Relaxed structures: Fm-3m KBr(100) on Pa-3 MgTe2(100)

5 cells of KBr(100) on 2 of MgTe2(100), with [031] along [011]; the film is strained by −3.8% and −3.8% in the plane and +0.5% along its normal. The learned potential PET-MAD placed the film on the substrate, for up to three pairs of terminations. DFT then relaxed up to 6 Å on each side of the interface, with the rest of the substrate held and the rest of the film rigid, and the same atoms of each slab alone.

The interface (30 Br, 30 K, 28 Mg and 56 Te atoms), relaxed in r2SCAN+rVV10:
144
Lattice="7.0431 7.0431 0 -7.0431 7.0431 0 0 0 56" pbc="T T F"
Te -0.823 2.591 6.691
Te -2.69 6.107 6.694
Te 4.353 6.107 6.694
Te -0.823 9.634 6.691
Mg -3.384 3.488 7.767
Mg -0.136 7.017 7.771
Mg 6.907 7.017 7.771
Mg -3.384 10.531 7.767
Te 0.804 4.244 8.22
Te -4.318 7.76 8.221
Te 2.725 7.76 8.221
Te 0.804 11.287 8.22
Te -0.826 0.832 10.359
Te -2.698 4.352 10.355
Te 4.345 4.352 10.355
Te -0.826 7.875 10.359
Mg 0.043 3.551 11.04
Mg -3.567 7.072 11.041
Mg 3.476 7.072 11.041
Mg 0.043 10.594 11.04
Te 2.724 2.724 11.88
Te -6.246 6.246 11.88
Te 0.797 6.246 11.88
Te 2.724 9.767 11.88
Te -0.798 2.724 13.806
Te -2.724 6.246 13.806
Te 4.319 6.246 13.806
Te -0.797 9.767 13.806
Mg 0 0 14.604
Mg -3.521 3.522 14.604
Mg 3.522 3.522 14.604
Mg 0 7.043 14.604
Te 0.797 4.319 15.401
Te -4.319 7.841 15.401
Te 2.724 7.841 15.401
Te 0.797 11.362 15.401
Te -0.797 0.798 17.328
Te -2.724 4.319 17.328
Te 4.319 4.319 17.328
Te -0.797 7.841 17.328
Mg 0 3.522 18.125
Mg -3.521 7.043 18.125
Mg 3.521 7.043 18.125
Mg 0 10.565 18.125
Te 2.724 2.724 18.923
Te -6.246 6.246 18.923
Te 0.797 6.246 18.923
Te 2.724 9.767 18.923
Te -0.798 2.724 20.849
Te -2.724 6.246 20.849
Te 4.319 6.246 20.849
Te -0.797 9.767 20.849
Mg 0 0 21.647
Mg -3.521 3.522 21.647
Mg 3.522 3.522 21.647
Mg 0 7.043 21.647
Te 0.797 4.319 22.445
Te -4.319 7.841 22.445
Te 2.724 7.841 22.445
Te 0.797 11.362 22.445
Te -0.797 0.798 24.371
Te -2.724 4.319 24.371
Te 4.319 4.319 24.371
Te -0.797 7.841 24.371
Mg -0.05 3.494 25.235
Mg -3.476 7.022 25.206
Mg 3.562 7.015 25.231
Mg -0.04 10.545 25.207
Te -6.215 6.227 25.908
Te 0.812 6.223 25.92
Te -4.343 9.739 25.9
Te 2.698 9.749 25.916
Te -2.727 6.295 28.027
Te -0.796 9.868 28.013
Te -0.813 2.774 28.086
Te 4.346 6.345 28.059
Mg 3.408 3.57 28.499
Mg -6.855 7.071 28.538
Mg 0.117 7.125 28.509
Mg 3.338 10.611 28.532
Te 0.858 4.494 29.472
Te -4.278 7.997 29.568
Te 2.673 7.965 29.574
Te 0.766 11.486 29.653
Br 0.285 8.517 32.61
K -2.538 7.168 32.794
Br -3.874 10.034 32.806
K 0.348 1.578 32.904
Br -1.166 4.348 32.9
Br -5.301 5.74 32.901
K 1.733 5.76 32.865
Br 4.634 7.126 32.915
K 3.12 9.907 32.898
K -1.045 11.365 32.869
Br 0.329 1.525 36.148
Br 1.722 5.742 36.123
Br -2.506 7.161 36.102
K 0.306 8.54 36.083
Br 3.115 9.945 36.139
K -3.902 9.978 36.137
Br -1.075 11.357 36.134
K -1.111 4.334 36.155
K -5.312 5.74 36.171
K 4.56 7.136 36.165
K 0.314 1.508 39.43
Br -1.094 4.325 39.43
Br -5.32 5.734 39.43
K 1.723 5.734 39.43
K -2.503 7.143 39.43
Br 4.54 7.143 39.43
Br 0.314 8.551 39.43
Br -3.912 9.96 39.43
K 3.132 9.96 39.43
K -1.094 11.368 39.43
Br 0.314 1.508 42.719
K -1.094 4.325 42.719
K -5.32 5.734 42.719
Br 1.723 5.734 42.719
Br -2.503 7.143 42.719
K 4.54 7.143 42.719
K 0.314 8.551 42.719
K -3.912 9.96 42.719
Br 3.132 9.96 42.719
Br -1.094 11.368 42.719
K 0.323 1.515 46.014
Br -1.087 4.334 46.005
Br -5.313 5.742 46.005
K 1.731 5.741 46.014
K -2.494 7.15 46.014
Br 4.548 7.151 46.005
Br 0.322 8.559 46.005
Br -3.904 9.968 46.005
K 3.14 9.967 46.014
K -1.086 11.376 46.014
Br 0.316 1.516 49.311
K -1.092 4.331 49.286
K -5.318 5.739 49.286
Br 1.725 5.742 49.311
K 4.543 7.148 49.286
Br -2.501 7.151 49.311
K 0.317 8.557 49.286
K -3.909 9.965 49.286
Br 3.133 9.968 49.311
Br -1.092 11.376 49.311

The strained slab of Fm-3m KBr(100) alone (30 Br and 30 K atoms), relaxed in r2SCAN+rVV10:
60
Lattice="7.0431 7.0431 0 -7.0431 7.0431 0 0 0 30.24" pbc="T T F"
K 0.316 1.517 6.933
Br -1.089 4.338 6.886
Br -5.318 5.749 6.892
K 1.725 5.746 6.914
K -2.497 7.153 6.9
Br 4.54 7.159 6.893
Br 0.318 8.568 6.879
Br -3.91 9.972 6.885
K 3.136 9.976 6.923
K -1.093 11.381 6.921
Br 0.311 1.513 10.205
K -1.097 4.329 10.187
K -5.319 5.737 10.193
Br 1.721 5.737 10.194
Br -2.504 7.147 10.185
K 4.54 7.144 10.192
K 0.314 8.552 10.175
K -3.912 9.962 10.185
Br 3.13 9.963 10.199
Br -1.094 11.372 10.197
K 0.31 1.505 13.48
Br -1.098 4.322 13.48
Br -5.324 5.731 13.48
K 1.719 5.731 13.48
K -2.507 7.14 13.48
Br 4.536 7.14 13.48
Br 0.31 8.548 13.48
Br -3.916 9.957 13.48
K 3.127 9.957 13.48
K -1.098 11.365 13.48
Br 0.31 1.505 16.77
K -1.098 4.322 16.77
K -5.324 5.731 16.77
Br 1.719 5.731 16.77
Br -2.507 7.14 16.77
K 4.536 7.14 16.77
K 0.31 8.548 16.77
K -3.916 9.957 16.77
Br 3.127 9.957 16.77
Br -1.098 11.365 16.77
K 0.319 1.512 20.064
Br -1.091 4.331 20.055
Br -5.317 5.739 20.055
K 1.727 5.738 20.064
K -2.498 7.147 20.064
Br 4.543 7.148 20.055
Br 0.318 8.556 20.055
Br -3.908 9.965 20.055
K 3.136 9.964 20.064
K -1.09 11.373 20.064
K -1.096 4.328 23.336
K -5.322 5.736 23.336
K 4.538 7.145 23.336
K 0.312 8.554 23.336
K -3.913 9.962 23.336
Br 0.312 1.513 23.361
Br 1.721 5.739 23.361
Br -2.505 7.147 23.361
Br 3.129 9.965 23.361
Br -1.097 11.373 23.361
